Relaxed surfaces of AgInSnSe4 (I-4)

Miller indices refer to the conventional cell with roughly a = 6.0 Å, c = 11.4 Å. A slab's termination, or an adsorbate's site, needn't be the most stable one. Unless it was free, the lattice is the bulk crystal's, which may come from another functional.

A (100) slab (4 Ag, 4 In, 16 Se and 4 Sn atoms), relaxed in r2SCAN+rVV10 with the first 10 atoms held:
28
Lattice="5.7853 0 0 0 11.172 0 0 0 25.8776" pbc="T T F"
Sn 2.893 0 11.654
Ag 2.893 5.586 11.654
In 0 8.379 11.654
Se 4.454 1.554 12.892
Se 1.238 4.032 12.985
Se 1.654 9.618 13.215
Se 4.224 7.14 13.309
Ag 0 0 14.547
In 2.893 2.793 14.547
Sn 0 5.586 14.547
Se 0.549 8.895 6.64
Se 4.462 7.579 7.113
Se 1.543 4.434 7.155
Sn 5.698 5.869 8.534
Ag 0.691 10.467 8.579
In 2.512 3.344 9.199
Se 1.585 7.175 10.003
Se 4.221 9.726 10.068
Se 1.248 1.299 10.155
Se 4.686 4.129 10.25
Se 4.039 9.497 15.672
Se 4.595 3.96 16.159
Se 1.054 7.25 16.154
Se 1.384 1.59 16.288
Ag 2.932 5.746 16.455
Sn 2.55 10.699 17.348
In 5.751 9.683 17.591
Se 4.167 10.84 19.297

A (100) slab (6 Ag, 6 In, 24 Se and 6 Sn atoms), relaxed in r2SCAN+rVV10 with the first 16 atoms held:
42
Lattice="5.7853 0 0 0 11.172 0 0 0 32.1722" pbc="T T F"
Se 4.131 9.618 13.078
Se 4.547 4.032 13.309
Se 1.331 1.554 13.402
Sn 2.893 0 14.64
Ag 2.893 5.586 14.64
In 0 8.379 14.64
Se 4.454 1.554 15.878
Se 1.238 4.032 15.971
Se 1.654 9.618 16.201
Se 4.224 7.14 16.294
Ag 0 0 17.532
In 2.893 2.793 17.532
Sn 0 5.586 17.532
Se 1.561 7.14 18.771
Se 4.131 9.618 18.864
Se 4.547 4.032 19.094
Se 1.239 6.559 6.801
Se 4.411 9.87 7.16
In 0.082 8.036 8.374
Ag 2.705 6.182 8.781
Sn 3.291 10.752 9.141
Se 4.425 1.664 9.973
Se 1.328 4.115 10.092
Se 1.441 9.588 10.267
Se 4.323 7.24 10.414
Ag 5.722 0.074 11.693
In 2.855 2.84 11.732
Sn 5.773 5.579 11.679
Se 1.557 7.118 12.976
Se 1.336 1.532 19.196
In 0.037 8.426 20.44
Ag 2.956 5.66 20.48
Sn 2.905 11.165 20.493
Se 4.355 1.654 21.758
Se 1.452 4.002 21.905
Se 1.565 9.701 22.08
Se 4.253 7.25 22.2
Sn 5.387 5.166 23.031
Ag 0.188 0.596 23.391
In 2.81 2.45 23.798
Se 4.267 4.284 25.013
Se 1.654 0.973 25.371

A (100) slab (6 Ag, 6 In, 24 Se and 6 Sn atoms), relaxed in r2SCAN+rVV10 with the first 16 atoms held:
42
Lattice="5.7853 0 0 0 11.172 0 0 0 31.6629" pbc="T T F"
Se 4.454 1.554 12.892
Se 1.238 4.032 12.985
Se 1.654 9.618 13.215
Se 4.224 7.14 13.309
Ag 0 0 14.547
In 2.893 2.793 14.547
Sn 0 5.586 14.547
Se 1.561 7.14 15.785
Se 4.131 9.618 15.878
Se 4.547 4.032 16.108
Se 1.331 1.554 16.201
Sn 2.893 0 17.439
Ag 2.893 5.586 17.439
In 0 8.379 17.439
Se 4.454 1.554 18.678
Se 1.238 4.032 18.771
Se 0.612 8.856 6.611
Se 1.606 4.419 7.132
Se 4.515 7.552 7.079
Sn 5.747 5.84 8.504
Ag 0.744 10.445 8.535
In 2.552 3.317 9.182
Se 1.619 7.144 9.993
Se 4.25 9.706 10.015
Se 1.287 1.267 10.119
Se 4.747 4.084 10.214
Ag 2.957 5.507 11.578
In 0.014 8.363 11.609
Sn 2.931 11.135 11.619
Se 1.565 9.699 19.038
Se 4.231 7.076 19.078
In 2.887 2.749 20.361
Sn 0.064 5.626 20.411
Ag 0.042 0.225 20.541
Se 4.064 9.583 21.392
Se 4.612 3.961 21.953
Se 1.109 7.282 22.028
Se 1.469 1.659 22.239
Ag 2.957 5.735 22.32
Sn 2.578 10.653 23.164
In 5.773 9.61 23.336
Se 4.203 10.658 25.115
